Relaxed structures from a DFT study of Ta at the Σ17 (530)[001] symmetric tilt grain boundary in bcc Mo

They can include metastable forms and reference structures, such as a clean host or a free molecule. Learned potentials proposed many of the starting structures, and made any amorphous part.

A slab (Mo143Ta), relaxed in r2SCAN with the first 24 atoms held:
144
Lattice="9.4523 0 0 4.7262 9.186 0 0 0 38.2" pbc="T T F"
Mo 6.023 6.921 17.161
Mo 9.173 6.921 17.161
Mo 12.324 6.921 17.161
Mo 4.504 4.785 17.497
Mo 7.655 4.785 17.497
Mo 10.805 4.785 17.497
Mo 2.467 2.535 18.453
Mo 5.617 2.535 18.453
Mo 8.768 2.535 18.453
Mo 0.922 0.34 18.576
Mo 4.073 0.34 18.576
Mo 7.224 0.34 18.576
Mo 3.309 4.919 19.626
Mo 6.46 4.919 19.626
Mo 9.611 4.919 19.626
Mo 4.865 7.111 19.786
Mo 8.016 7.111 19.786
Mo 11.166 7.111 19.786
Mo 2.136 0.156 20.697
Mo 5.287 0.156 20.697
Mo 8.438 0.156 20.697
Mo 3.657 2.296 21.05
Mo 6.808 2.296 21.05
Mo 9.958 2.296 21.05
Mo 4.355 4.058 6.492
Mo 7.506 4.058 6.492
Mo 10.657 4.058 6.492
Mo 2.775 2.1 6.912
Mo 5.926 2.1 6.912
Mo 9.076 2.1 6.912
Mo 5.924 9.107 7.471
Mo 9.075 9.107 7.471
Mo 12.225 9.107 7.471
Mo 4.347 6.979 7.934
Mo 7.498 6.979 7.934
Mo 10.648 6.979 7.934
Mo 2.774 4.778 8.415
Mo 5.925 4.778 8.415
Mo 9.075 4.778 8.415
Mo 4.35 2.586 9.036
Mo 7.501 2.586 9.036
Mo 10.652 2.586 9.036
Mo 2.771 0.433 9.54
Mo 5.922 0.433 9.54
Mo 9.073 0.433 9.54
Mo 5.923 7.447 10.055
Mo 9.074 7.447 10.055
Mo 12.225 7.447 10.055
Mo 4.352 5.302 10.603
Mo 7.502 5.301 10.603
Mo 10.653 5.301 10.603
Mo 2.772 3.144 11.171
Mo 5.923 3.144 11.171
Mo 9.073 3.144 11.171
Mo 1.196 0.974 11.714
Mo 4.347 0.974 11.714
Mo 7.498 0.974 11.714
Mo 4.347 8.009 12.229
Mo 7.498 8.009 12.229
Mo 10.649 8.009 12.229
Mo 5.927 5.856 12.776
Mo 9.077 5.856 12.776
Mo 12.228 5.856 12.776
Mo 4.349 3.685 13.319
Mo 7.5 3.685 13.319
Mo 10.651 3.685 13.319
Mo 2.766 1.529 13.871
Mo 5.917 1.529 13.872
Mo 9.068 1.529 13.871
Mo 5.919 8.548 14.402
Mo 9.07 8.548 14.402
Mo 12.221 8.548 14.402
Mo 4.373 6.406 14.927
Mo 7.524 6.406 14.927
Mo 10.675 6.406 14.927
Mo 2.802 4.208 15.452
Mo 5.953 4.208 15.452
Mo 9.104 4.208 15.452
Mo 1.131 2.083 16.062
Mo 4.282 2.083 16.062
Mo 7.433 2.083 16.062
Mo 7.426 9.075 16.515
Mo 10.577 9.074 16.516
Mo 13.728 9.075 16.515
Mo 5.073 4.443 21.68
Mo 8.223 4.442 21.68
Mo 11.374 4.442 21.68
Mo 3.502 6.642 22.148
Mo 6.653 6.642 22.149
Mo 9.802 6.641 22.146
Mo 5.164 8.768 22.745
Mo 8.315 8.768 22.748
Mo 11.465 8.769 22.749
Mo 2.01 1.775 23.277
Mo 5.161 1.777 23.277
Mo 8.311 1.774 23.277
Mo 3.559 3.92 23.8
Mo 6.71 3.92 23.799
Mo 9.861 3.918 23.799
Mo 5.132 6.087 24.333
Mo 8.283 6.084 24.329
Mo 11.432 6.085 24.329
Mo 6.714 8.242 24.89
Mo 9.864 8.242 24.881
Mo 13.015 8.243 24.89
Mo 3.564 1.233 25.429
Mo 6.715 1.234 25.429
Mo 9.866 1.227 25.43
Mo 1.984 3.38 25.973
Mo 5.136 3.383 25.974
Mo 8.286 3.38 25.972
Mo 3.56 5.53 26.49
Mo 6.706 5.53 26.49
Mo 9.86 5.529 26.489
Mo 5.135 7.702 27.038
Mo 8.275 7.707 27.02
Mo 11.447 7.706 27.019
Mo 1.984 0.677 27.605
Mo 5.138 0.677 27.598
Mo 8.292 0.677 27.605
Mo 3.558 2.825 28.154
Mo 6.713 2.825 28.153
Mo 9.861 2.815 28.153
Mo 5.133 4.991 28.668
Mo 8.271 4.973 28.663
Mo 11.447 4.974 28.663
Mo 6.709 7.143 29.174
Mo 13.016 7.143 29.174
Ta 9.862 7.151 29.176
Mo 0.409 0.149 29.795
Mo 3.551 0.162 29.801
Mo 6.718 0.161 29.8
Mo 1.978 2.347 30.281
Mo 5.131 2.35 30.278
Mo 8.286 2.346 30.281
Mo 3.56 4.481 30.744
Mo 6.707 4.48 30.741
Mo 9.86 4.479 30.742
Mo 5.133 6.656 31.298
Mo 8.268 6.656 31.321
Mo 11.452 6.655 31.322
Mo 6.717 8.613 31.727
Mo 9.864 8.634 31.725
Mo 13.015 8.615 31.726

A slab (Mo143Ta), relaxed in r2SCAN with the first 24 atoms held:
144
Lattice="9.4523 0 0 4.7262 9.186 0 0 0 38.2" pbc="T T F"
Mo 6.023 6.921 17.161
Mo 9.173 6.921 17.161
Mo 12.324 6.921 17.161
Mo 4.504 4.785 17.497
Mo 7.655 4.785 17.497
Mo 10.805 4.785 17.497
Mo 2.467 2.535 18.453
Mo 5.617 2.535 18.453
Mo 8.768 2.535 18.453
Mo 0.922 0.34 18.576
Mo 4.073 0.34 18.576
Mo 7.224 0.34 18.576
Mo 3.309 4.919 19.626
Mo 6.46 4.919 19.626
Mo 9.611 4.919 19.626
Mo 4.865 7.111 19.786
Mo 8.016 7.111 19.786
Mo 11.166 7.111 19.786
Mo 2.136 0.156 20.697
Mo 5.287 0.156 20.697
Mo 8.438 0.156 20.697
Mo 3.657 2.296 21.05
Mo 6.808 2.296 21.05
Mo 9.958 2.296 21.05
Mo 4.354 4.059 6.492
Mo 7.505 4.058 6.492
Mo 10.656 4.058 6.492
Mo 2.773 2.102 6.912
Mo 5.924 2.102 6.912
Mo 9.074 2.102 6.912
Mo 5.922 9.108 7.471
Mo 9.073 9.108 7.471
Mo 12.224 9.108 7.471
Mo 4.345 6.979 7.935
Mo 7.496 6.979 7.935
Mo 10.647 6.979 7.935
Mo 2.772 4.779 8.416
Mo 5.923 4.779 8.416
Mo 9.074 4.779 8.416
Mo 4.348 2.587 9.036
Mo 7.499 2.587 9.036
Mo 10.65 2.587 9.036
Mo 2.77 0.434 9.54
Mo 5.92 0.434 9.54
Mo 9.071 0.434 9.54
Mo 5.922 7.448 10.055
Mo 9.073 7.448 10.055
Mo 12.223 7.448 10.055
Mo 4.35 5.302 10.603
Mo 7.501 5.302 10.603
Mo 10.652 5.302 10.603
Mo 2.771 3.145 11.171
Mo 5.921 3.145 11.171
Mo 9.072 3.145 11.171
Mo 1.195 0.975 11.714
Mo 4.346 0.975 11.714
Mo 7.496 0.975 11.714
Mo 4.346 8.01 12.229
Mo 7.497 8.01 12.229
Mo 10.647 8.01 12.229
Mo 5.926 5.857 12.777
Mo 9.076 5.857 12.777
Mo 12.227 5.857 12.777
Mo 4.348 3.686 13.319
Mo 7.499 3.686 13.319
Mo 10.65 3.686 13.319
Mo 2.765 1.53 13.872
Mo 5.916 1.53 13.872
Mo 9.067 1.53 13.872
Mo 5.919 8.549 14.403
Mo 9.069 8.549 14.402
Mo 12.22 8.549 14.403
Mo 4.373 6.406 14.927
Mo 7.523 6.406 14.927
Mo 10.674 6.406 14.927
Mo 2.802 4.209 15.452
Mo 5.952 4.209 15.453
Mo 9.103 4.209 15.452
Mo 1.131 2.083 16.062
Mo 4.282 2.083 16.062
Mo 7.432 2.083 16.062
Mo 7.426 9.075 16.515
Mo 10.577 9.075 16.515
Mo 13.727 9.075 16.515
Mo 5.074 4.443 21.68
Mo 8.225 4.443 21.68
Mo 11.376 4.443 21.68
Mo 3.504 6.641 22.148
Mo 6.654 6.641 22.147
Mo 9.805 6.641 22.147
Mo 5.166 8.767 22.747
Mo 8.316 8.768 22.747
Mo 11.467 8.768 22.747
Mo 2.013 1.776 23.277
Mo 5.164 1.776 23.275
Mo 8.314 1.776 23.276
Mo 3.563 3.919 23.8
Mo 6.713 3.919 23.8
Mo 9.864 3.92 23.8
Mo 5.135 6.085 24.329
Mo 8.286 6.087 24.33
Mo 11.437 6.086 24.33
Mo 6.717 8.242 24.886
Mo 9.869 8.243 24.886
Mo 13.021 8.242 24.886
Mo 3.566 1.227 25.429
Mo 6.72 1.226 25.429
Mo 9.869 1.226 25.426
Mo 1.988 3.384 25.973
Mo 5.14 3.379 25.973
Mo 8.291 3.384 25.972
Mo 3.563 5.531 26.487
Mo 6.714 5.531 26.486
Mo 9.865 5.535 26.49
Mo 5.139 7.7 27.035
Mo 8.29 7.702 27.034
Mo 11.441 7.702 27.034
Mo 2.002 0.678 27.593
Mo 5.144 0.673 27.603
Mo 8.287 0.679 27.593
Mo 3.565 2.822 28.147
Mo 6.717 2.823 28.146
Mo 9.867 2.825 28.146
Mo 5.139 4.985 28.663
Mo 8.29 4.994 28.659
Mo 11.44 4.995 28.66
Mo 6.727 7.13 29.169
Mo 9.869 7.143 29.169
Mo 13.011 7.131 29.171
Ta 0.416 0.148 29.803
Mo 3.567 0.147 29.798
Mo 6.716 0.148 29.797
Mo 5.138 2.335 30.275
Mo 2.013 2.387 30.281
Mo 8.266 2.385 30.282
Mo 3.573 4.467 30.737
Mo 6.71 4.467 30.735
Mo 9.868 4.463 30.741
Mo 8.286 6.641 31.29
Mo 11.448 6.643 31.292
Mo 5.142 6.658 31.32
Mo 9.872 8.671 31.69
Mo 6.764 8.533 31.782
Mo 12.98 8.531 31.78

A slab (Mo143Ta), relaxed in r2SCAN with the first 24 atoms held:
144
Lattice="9.4523 0 0 4.7262 9.186 0 0 0 38.2" pbc="T T F"
Mo 6.023 6.921 17.161
Mo 9.173 6.921 17.161
Mo 12.324 6.921 17.161
Mo 4.504 4.785 17.497
Mo 7.655 4.785 17.497
Mo 10.805 4.785 17.497
Mo 2.467 2.535 18.453
Mo 5.617 2.535 18.453
Mo 8.768 2.535 18.453
Mo 0.922 0.34 18.576
Mo 4.073 0.34 18.576
Mo 7.224 0.34 18.576
Mo 3.309 4.919 19.626
Mo 6.46 4.919 19.626
Mo 9.611 4.919 19.626
Mo 4.865 7.111 19.786
Mo 8.016 7.111 19.786
Mo 11.166 7.111 19.786
Mo 2.136 0.156 20.697
Mo 5.287 0.156 20.697
Mo 8.438 0.156 20.697
Mo 3.657 2.296 21.05
Mo 6.808 2.296 21.05
Mo 9.958 2.296 21.05
Mo 4.354 4.056 6.492
Mo 7.504 4.056 6.492
Mo 10.655 4.056 6.492
Mo 2.773 2.099 6.912
Mo 5.924 2.099 6.912
Mo 9.075 2.099 6.912
Mo 5.922 9.105 7.471
Mo 9.073 9.105 7.471
Mo 12.224 9.105 7.471
Mo 4.345 6.977 7.934
Mo 7.496 6.977 7.934
Mo 10.647 6.977 7.934
Mo 2.772 4.776 8.416
Mo 5.923 4.776 8.416
Mo 9.074 4.776 8.416
Mo 4.348 2.584 9.036
Mo 7.499 2.584 9.036
Mo 10.65 2.584 9.036
Mo 2.77 0.431 9.54
Mo 5.92 0.431 9.54
Mo 9.071 0.431 9.54
Mo 5.922 7.446 10.055
Mo 9.073 7.446 10.055
Mo 12.223 7.446 10.055
Mo 4.35 5.3 10.603
Mo 7.501 5.3 10.603
Mo 10.652 5.3 10.603
Mo 2.771 3.143 11.171
Mo 5.921 3.143 11.171
Mo 9.072 3.143 11.171
Mo 1.195 0.973 11.714
Mo 4.346 0.973 11.714
Mo 7.496 0.973 11.714
Mo 4.346 8.008 12.229
Mo 7.497 8.008 12.229
Mo 10.647 8.008 12.229
Mo 5.926 5.855 12.777
Mo 9.076 5.855 12.777
Mo 12.227 5.855 12.777
Mo 4.348 3.684 13.319
Mo 7.499 3.684 13.319
Mo 10.65 3.684 13.319
Mo 2.765 1.528 13.872
Mo 5.916 1.528 13.872
Mo 9.067 1.528 13.872
Mo 5.919 8.548 14.402
Mo 9.069 8.547 14.402
Mo 12.22 8.547 14.403
Mo 4.373 6.405 14.927
Mo 7.523 6.405 14.927
Mo 10.674 6.405 14.927
Mo 2.802 4.208 15.453
Mo 5.952 4.207 15.453
Mo 9.103 4.207 15.452
Mo 1.131 2.083 16.062
Mo 4.282 2.083 16.062
Mo 7.432 2.083 16.062
Mo 7.426 9.074 16.515
Mo 10.577 9.074 16.515
Mo 13.727 9.074 16.515
Mo 5.074 4.443 21.681
Mo 8.225 4.443 21.68
Mo 11.376 4.443 21.681
Mo 3.502 6.64 22.144
Mo 6.653 6.64 22.147
Mo 9.805 6.64 22.147
Mo 5.165 8.767 22.747
Mo 8.316 8.766 22.747
Mo 11.467 8.766 22.747
Mo 2.013 1.775 23.275
Mo 5.163 1.775 23.275
Mo 8.315 1.776 23.274
Mo 3.562 3.919 23.8
Mo 6.713 3.917 23.8
Mo 9.864 3.918 23.8
Mo 5.136 6.085 24.334
Mo 8.286 6.084 24.331
Mo 11.437 6.085 24.333
Mo 6.718 8.24 24.886
Mo 9.868 8.24 24.886
Mo 13.019 8.24 24.88
Mo 3.568 1.226 25.425
Mo 6.719 1.223 25.428
Mo 9.869 1.224 25.428
Mo 1.988 3.379 25.973
Mo 5.14 3.378 25.973
Mo 8.29 3.381 25.974
Mo 3.564 5.53 26.489
Mo 6.715 5.528 26.488
Mo 9.864 5.529 26.488
Mo 5.14 7.698 27.038
Mo 8.29 7.7 27.031
Mo 11.439 7.697 27.038
Mo 1.993 0.673 27.595
Mo 5.143 0.674 27.596
Mo 8.295 0.67 27.59
Mo 3.564 2.818 28.149
Mo 6.72 2.819 28.147
Mo 9.862 2.819 28.147
Mo 5.138 4.989 28.665
Mo 8.289 4.999 28.672
Mo 11.441 4.989 28.664
Mo 6.713 7.142 29.163
Mo 9.875 7.144 29.164
Mo 13.02 7.142 29.165
Mo 0.418 0.146 29.785
Mo 3.567 0.135 29.792
Mo 6.716 0.148 29.784
Mo 1.995 2.347 30.262
Mo 5.131 2.346 30.263
Mo 8.291 2.355 30.261
Mo 3.564 4.489 30.739
Mo 6.698 4.46 30.738
Mo 9.884 4.461 30.739
Mo 5.139 6.661 31.297
Mo 11.442 6.663 31.297
Ta 8.29 6.625 31.358
Mo 13.022 8.57 31.734
Mo 6.682 8.709 31.697
Mo 9.912 8.709 31.697

A slab (Mo143Ta), relaxed in r2SCAN with the first 24 atoms held:
144
Lattice="9.4523 0 0 4.7262 9.186 0 0 0 38.2" pbc="T T F"
Mo 6.023 6.921 17.161
Mo 9.173 6.921 17.161
Mo 12.324 6.921 17.161
Mo 4.504 4.785 17.497
Mo 7.655 4.785 17.497
Mo 10.805 4.785 17.497
Mo 2.467 2.535 18.453
Mo 5.617 2.535 18.453
Mo 8.768 2.535 18.453
Mo 0.922 0.34 18.576
Mo 4.073 0.34 18.576
Mo 7.224 0.34 18.576
Mo 3.309 4.919 19.626
Mo 6.46 4.919 19.626
Mo 9.611 4.919 19.626
Mo 4.865 7.111 19.786
Mo 8.016 7.111 19.786
Mo 11.166 7.111 19.786
Mo 2.136 0.156 20.697
Mo 5.287 0.156 20.697
Mo 8.438 0.156 20.697
Mo 3.657 2.296 21.05
Mo 6.808 2.296 21.05
Mo 9.958 2.296 21.05
Mo 4.354 4.058 6.493
Mo 7.504 4.057 6.492
Mo 10.655 4.057 6.492
Mo 2.773 2.1 6.912
Mo 5.924 2.1 6.912
Mo 9.075 2.1 6.912
Mo 5.922 9.107 7.471
Mo 9.073 9.107 7.471
Mo 12.224 9.107 7.471
Mo 4.345 6.978 7.934
Mo 7.496 6.979 7.934
Mo 10.647 6.979 7.934
Mo 2.772 4.778 8.415
Mo 5.923 4.778 8.415
Mo 9.074 4.778 8.415
Mo 4.349 2.586 9.036
Mo 7.499 2.586 9.036
Mo 10.65 2.586 9.036
Mo 2.77 0.433 9.539
Mo 5.921 0.433 9.539
Mo 9.071 0.432 9.539
Mo 5.922 7.447 10.055
Mo 9.073 7.447 10.055
Mo 12.224 7.447 10.055
Mo 4.35 5.302 10.603
Mo 7.501 5.301 10.603
Mo 10.652 5.302 10.603
Mo 2.771 3.144 11.171
Mo 5.922 3.144 11.171
Mo 9.072 3.144 11.171
Mo 1.195 0.974 11.714
Mo 4.346 0.974 11.714
Mo 7.496 0.974 11.714
Mo 4.346 8.009 12.229
Mo 7.497 8.009 12.229
Mo 10.647 8.009 12.229
Mo 5.926 5.857 12.776
Mo 9.076 5.856 12.776
Mo 12.227 5.857 12.776
Mo 4.348 3.685 13.319
Mo 7.499 3.685 13.319
Mo 10.65 3.685 13.319
Mo 2.765 1.529 13.871
Mo 5.916 1.529 13.871
Mo 9.067 1.529 13.871
Mo 5.919 8.548 14.402
Mo 9.069 8.548 14.402
Mo 12.22 8.548 14.402
Mo 4.373 6.406 14.927
Mo 7.523 6.406 14.927
Mo 10.674 6.406 14.928
Mo 2.802 4.208 15.452
Mo 5.953 4.208 15.452
Mo 9.103 4.208 15.452
Mo 1.131 2.083 16.062
Mo 4.282 2.083 16.062
Mo 7.432 2.083 16.062
Mo 7.426 9.075 16.515
Mo 10.577 9.075 16.515
Mo 13.727 9.075 16.515
Mo 5.074 4.442 21.681
Mo 8.225 4.442 21.682
Mo 11.375 4.442 21.681
Mo 3.503 6.64 22.147
Mo 6.654 6.642 22.144
Mo 9.805 6.64 22.147
Mo 5.165 8.765 22.746
Mo 8.316 8.766 22.747
Mo 11.467 8.766 22.746
Mo 2.011 1.775 23.276
Mo 5.162 1.775 23.28
Mo 8.313 1.776 23.28
Mo 3.562 3.919 23.802
Mo 6.714 3.92 23.797
Mo 9.865 3.919 23.802
Mo 5.135 6.082 24.333
Mo 8.287 6.082 24.333
Mo 11.437 6.085 24.332
Mo 6.718 8.243 24.886
Mo 9.868 8.241 24.884
Mo 13.019 8.242 24.884
Mo 3.567 1.225 25.424
Mo 6.719 1.228 25.427
Mo 9.87 1.224 25.424
Mo 1.989 3.38 25.971
Mo 5.138 3.38 25.982
Mo 8.291 3.379 25.982
Mo 3.562 5.534 26.49
Mo 6.714 5.53 26.489
Mo 9.865 5.534 26.491
Mo 5.139 7.699 27.027
Mo 8.29 7.699 27.028
Mo 11.44 7.698 27.034
Mo 1.992 0.683 27.612
Mo 5.145 0.671 27.598
Mo 8.291 0.67 27.598
Mo 3.571 2.823 28.14
Mo 6.716 2.818 28.148
Mo 9.861 2.822 28.14
Mo 5.139 4.995 28.668
Mo 8.289 4.994 28.667
Mo 11.44 4.976 28.679
Mo 6.719 7.141 29.163
Mo 9.869 7.148 29.167
Mo 13.02 7.148 29.167
Mo 0.403 0.133 29.771
Mo 3.577 0.134 29.771
Mo 6.717 0.149 29.787
Mo 5.131 2.357 30.269
Mo 8.296 2.359 30.269
Ta 1.988 2.314 30.376
Mo 3.587 4.509 30.747
Mo 6.717 4.476 30.735
Mo 9.846 4.51 30.748
Mo 5.143 6.66 31.304
Mo 8.291 6.661 31.306
Mo 11.443 6.67 31.302
Mo 6.722 8.592 31.722
Mo 9.876 8.614 31.716
Mo 13.023 8.618 31.714

A slab (Mo143Ta), relaxed in r2SCAN with the first 24 atoms held:
144
Lattice="9.4523 0 0 4.7262 9.186 0 0 0 38.2" pbc="T T F"
Mo 6.023 6.921 17.161
Mo 9.173 6.921 17.161
Mo 12.324 6.921 17.161
Mo 4.504 4.785 17.497
Mo 7.655 4.785 17.497
Mo 10.805 4.785 17.497
Mo 2.467 2.535 18.453
Mo 5.617 2.535 18.453
Mo 8.768 2.535 18.453
Mo 0.922 0.34 18.576
Mo 4.073 0.34 18.576
Mo 7.224 0.34 18.576
Mo 3.309 4.919 19.626
Mo 6.46 4.919 19.626
Mo 9.611 4.919 19.626
Mo 4.865 7.111 19.786
Mo 8.016 7.111 19.786
Mo 11.166 7.111 19.786
Mo 2.136 0.156 20.697
Mo 5.287 0.156 20.697
Mo 8.438 0.156 20.697
Mo 3.657 2.296 21.05
Mo 6.808 2.296 21.05
Mo 9.958 2.296 21.05
Mo 4.354 4.057 6.492
Mo 7.505 4.057 6.492
Mo 10.655 4.057 6.492
Mo 2.773 2.1 6.912
Mo 5.924 2.1 6.912
Mo 9.075 2.1 6.912
Mo 5.922 9.107 7.471
Mo 9.073 9.107 7.471
Mo 12.224 9.107 7.471
Mo 4.345 6.978 7.934
Mo 7.496 6.978 7.934
Mo 10.647 6.978 7.934
Mo 2.772 4.777 8.416
Mo 5.923 4.777 8.416
Mo 9.074 4.777 8.416
Mo 4.349 2.585 9.036
Mo 7.5 2.585 9.036
Mo 10.65 2.585 9.036
Mo 2.77 0.432 9.54
Mo 5.921 0.432 9.54
Mo 9.072 0.432 9.54
Mo 5.922 7.447 10.055
Mo 9.073 7.447 10.055
Mo 12.224 7.447 10.055
Mo 4.35 5.301 10.603
Mo 7.501 5.301 10.603
Mo 10.652 5.301 10.603
Mo 2.771 3.144 11.171
Mo 5.921 3.144 11.171
Mo 9.072 3.144 11.171
Mo 1.195 0.974 11.714
Mo 4.346 0.974 11.714
Mo 7.497 0.974 11.714
Mo 4.346 8.009 12.229
Mo 7.497 8.009 12.229
Mo 10.648 8.009 12.229
Mo 5.926 5.856 12.777
Mo 9.077 5.856 12.777
Mo 12.227 5.856 12.777
Mo 4.348 3.684 13.319
Mo 7.499 3.685 13.319
Mo 10.65 3.684 13.319
Mo 2.766 1.529 13.872
Mo 5.916 1.529 13.872
Mo 9.067 1.529 13.872
Mo 5.919 8.548 14.402
Mo 9.069 8.548 14.402
Mo 12.22 8.548 14.402
Mo 4.373 6.406 14.927
Mo 7.523 6.406 14.927
Mo 10.674 6.406 14.927
Mo 2.802 4.208 15.453
Mo 5.953 4.208 15.453
Mo 9.103 4.208 15.453
Mo 1.131 2.083 16.062
Mo 4.282 2.083 16.062
Mo 7.433 2.083 16.062
Mo 7.426 9.075 16.515
Mo 10.577 9.074 16.516
Mo 13.728 9.075 16.515
Mo 5.073 4.441 21.677
Mo 8.224 4.441 21.679
Mo 11.374 4.442 21.68
Mo 3.502 6.639 22.147
Mo 6.653 6.639 22.148
Mo 9.804 6.639 22.15
Mo 5.164 8.768 22.745
Mo 8.315 8.766 22.746
Mo 11.466 8.766 22.746
Mo 2.011 1.774 23.276
Mo 5.162 1.774 23.276
Mo 8.312 1.773 23.277
Mo 3.56 3.919 23.802
Mo 6.713 3.919 23.803
Mo 9.862 3.917 23.8
Mo 5.134 6.084 24.326
Mo 8.285 6.083 24.331
Mo 11.434 6.084 24.331
Mo 6.715 8.237 24.885
Mo 9.866 8.239 24.886
Mo 13.016 8.236 24.885
Mo 3.566 1.226 25.425
Mo 6.717 1.225 25.425
Mo 9.868 1.226 25.428
Mo 1.986 3.378 25.971
Mo 5.137 3.38 25.973
Mo 8.289 3.379 25.973
Mo 3.56 5.527 26.496
Mo 6.711 5.527 26.496
Mo 9.862 5.527 26.486
Mo 5.136 7.698 27.029
Mo 8.288 7.701 27.032
Mo 11.438 7.701 27.033
Mo 1.99 0.669 27.591
Mo 5.14 0.67 27.599
Mo 8.29 0.669 27.589
Mo 3.562 2.819 28.145
Mo 6.711 2.818 28.144
Mo 9.864 2.826 28.165
Mo 5.135 4.99 28.66
Mo 8.282 4.99 28.662
Mo 11.442 4.99 28.66
Mo 6.713 7.143 29.167
Mo 9.866 7.125 29.175
Mo 13.019 7.143 29.167
Mo 0.412 0.14 29.777
Mo 3.567 0.151 29.78
Mo 6.708 0.153 29.782
Mo 2.011 2.315 30.26
Mo 8.26 2.312 30.261
Mo 5.135 2.352 30.268
Mo 3.553 4.481 30.744
Mo 6.72 4.481 30.741
Ta 9.863 4.455 30.846
Mo 5.137 6.649 31.287
Mo 8.272 6.676 31.292
Mo 11.453 6.676 31.292
Mo 6.701 8.628 31.708
Mo 9.868 8.645 31.704
Mo 13.034 8.634 31.706
